Relaxed surfaces of Ag2ZnSiSe4 (I-42m)

Miller indices refer to the conventional cell with roughly a = 5.5 Å, c = 12.6 Å. A slab's termination, or an adsorbate's site, needn't be the most stable one. Unless it was free, the lattice is the bulk crystal's, which may come from another functional.

A (001) slab (6 Ag, 12 Se, 3 Si and 3 Zn atoms), relaxed in r2SCAN:
24
Lattice="5.5588 0 0 0 5.5588 0 0 0 33.1526" pbc="T T F"
Ag 0 2.779 8.321
Se 3.794 1.25 8.928
Se 1.765 4.309 8.928
Zn 0 0 10.261
Si 2.779 2.779 10.342
Se 1.408 1.517 11.689
Se 4.151 4.042 11.689
Ag 2.779 0 13.357
Ag 0 2.779 13.54
Se 4.224 1.279 15.211
Se 1.334 4.279 15.211
Si 0 0 16.576
Zn 2.779 2.779 16.576
Se 1.334 1.279 17.942
Se 4.224 4.279 17.942
Ag 0 2.779 19.612
Ag 2.779 0 19.796
Se 4.151 1.517 21.464
Se 1.408 4.042 21.464
Si 2.779 2.779 22.811
Zn 0 0 22.892
Se 1.765 1.25 24.225
Se 3.794 4.309 24.225
Ag 0 2.779 24.832

A (001) slab (6 Ag, 12 Se, 3 Si and 3 Zn atoms), relaxed in r2SCAN with the first 12 atoms held:
24
Lattice="5.5588 0 0 0 5.5588 0 0 0 31.3916" pbc="T T F"
Se 1.307 1.307 11.69
Se 4.252 4.252 11.69
Ag 2.779 0 13.451
Ag 0 2.779 13.451
Se 4.086 1.472 15.212
Se 1.472 4.086 15.212
Zn 0 0 16.576
Si 2.779 2.779 16.576
Se 1.472 1.472 17.941
Se 4.086 4.086 17.941
Ag 2.779 0 19.702
Ag 0 2.779 19.702
Ag 2.779 0 7.224
Ag 0 2.779 7.224
Se 4.253 1.306 8.932
Se 1.306 4.253 8.932
Si 0 0 10.344
Zn 2.779 2.779 10.328
Se 4.239 1.319 21.395
Se 1.319 4.239 21.395
Si 0 0 22.797
Zn 2.779 2.779 22.882
Se 1.281 1.281 24.15
Se 4.278 4.278 24.15

A (101) slab (12 Ag, 24 Se, 6 Si and 6 Zn atoms), relaxed in r2SCAN with the first 22 atoms held:
48
Lattice="7.384 0 0 -3.1992 10.3 0 0 0 29.6381" pbc="T T F"
Se 0.171 1.52 11.488
Se 2.264 6.67 11.488
Zn 5.292 0.85 12.279
Zn 0 6 12.279
Se 4.137 2.909 13.07
Se -1.155 8.059 13.07
Ag 1.6 2.35 13.549
Ag 3.692 7.5 13.549
Se 0.047 4.392 14.179
Se 2.139 9.542 14.179
Si 5.292 3.85 14.819
Si 0 9 14.819
Se 2.044 0.58 15.459
Se 4.137 5.73 15.459
Ag 6.891 0.2 16.089
Ag 1.6 5.35 16.089
Se 5.463 2.37 16.568
Se 0.171 7.52 16.568
Zn 3.199 1.7 17.359
Zn -2.092 6.85 17.359
Se 2.044 3.759 18.15
Se 4.137 8.909 18.15
Se 1.04 7.432 7.757
Se 6.205 2.331 7.978
Se 1.959 3.724 8.854
Se 4.195 8.512 8.858
Ag 3.801 2.026 9.068
Ag -1.045 7.006 9.101
Zn 6.523 0.384 9.26
Si 2.058 7.961 9.603
Si -0.012 3.177 9.752
Se 1.039 10.013 10.38
Se -1.305 4.903 10.554
Ag -1.648 9.439 10.84
Ag 3.427 4.318 10.91
Ag -0.502 3.023 18.694
Ag 1.583 8.082 18.847
Se 3.327 0.048 19.141
Se 5.278 5.286 19.252
Si -2.028 10.064 19.903
Si 3.153 4.441 20.035
Zn 4.1 7.389 20.319
Ag 4.962 1.543 20.548
Ag -0.406 6.883 20.579
Se 0.1 1.53 20.731
Se 2.053 6.315 20.89
Se -1.874 8.687 21.725
Se 3.515 3.247 21.8

A (102) slab (10 Ag, 20 Se, 5 Si and 5 Zn atoms), relaxed in r2SCAN:
40
Lattice="5.5588 0 0 0 16.7301 0 0 0 23.0949" pbc="T T F"
Se 4.378 2.07 6.71
Se 4.471 10.314 7.007
Se 4.134 6.683 7.515
Se 3.921 14.914 7.531
Ag 5.147 4.188 7.822
Zn 5.245 0.257 7.882
Ag 5.089 12.638 7.947
Si 5.217 8.537 8.062
Ag 3.244 2.317 9.014
Ag 3.098 10.814 9.221
Se 1.591 0.185 9.445
Se 1.441 8.629 9.386
Si 2.779 14.946 9.483
Zn 2.793 6.435 9.614
Se 1.547 12.995 9.562
Se 1.396 4.458 9.673
Se 4.119 15.033 11.382
Ag 5.53 0.531 11.481
Se 4.261 2.82 11.504
Si 0.089 4.671 11.547
Zn 0.053 13.036 11.547
Se 4.261 6.522 11.591
Ag 5.53 8.811 11.614
Se 4.119 11.039 11.713
Se 1.396 4.884 13.422
Zn 2.793 2.907 13.481
Se 1.547 13.077 13.533
Se 1.591 9.157 13.65
Si 2.779 11.126 13.611
Se 1.441 0.713 13.709
Ag 3.098 15.258 13.874
Ag 3.244 7.025 14.081
Si 5.217 0.805 15.032
Ag 5.089 13.435 15.148
Zn 5.245 9.085 15.213
Ag 5.147 5.154 15.273
Se 4.134 2.659 15.58
Se 3.921 11.158 15.564
Se 4.471 15.759 16.088
Se 4.378 7.272 16.384

A (110) slab (6 Ag, 12 Se, 3 Si and 3 Zn atoms), relaxed in r2SCAN:
24
Lattice="7.384 0 0 -3.1992 6.655 0 0 0 26.1921" pbc="T T F"
Se 3.06 2.502 7.193
Ag 5.338 2.911 7.953
Se 1.981 5.672 8.786
Si 2.248 3.368 9.046
Se 0.074 2.441 9.113
Zn 7.111 0.093 9.695
Ag 4.068 0.176 10.85
Se 3.225 2.687 11.033
Ag 5.787 3.268 10.99
Se -1.874 5.965 11.296
Si 0.103 0.031 13.096
Se -0.174 2.328 13.096
Zn 2.066 3.431 13.096
Se 2.09 5.935 13.096
Se -1.874 5.965 14.896
Se 3.225 2.687 15.159
Ag 5.787 3.268 15.202
Ag 4.068 0.176 15.342
Zn 7.111 0.093 16.497
Se 0.074 2.441 17.079
Si 2.248 3.368 17.146
Se 1.981 5.672 17.406
Ag 5.338 2.911 18.239
Se 3.06 2.502 18.999
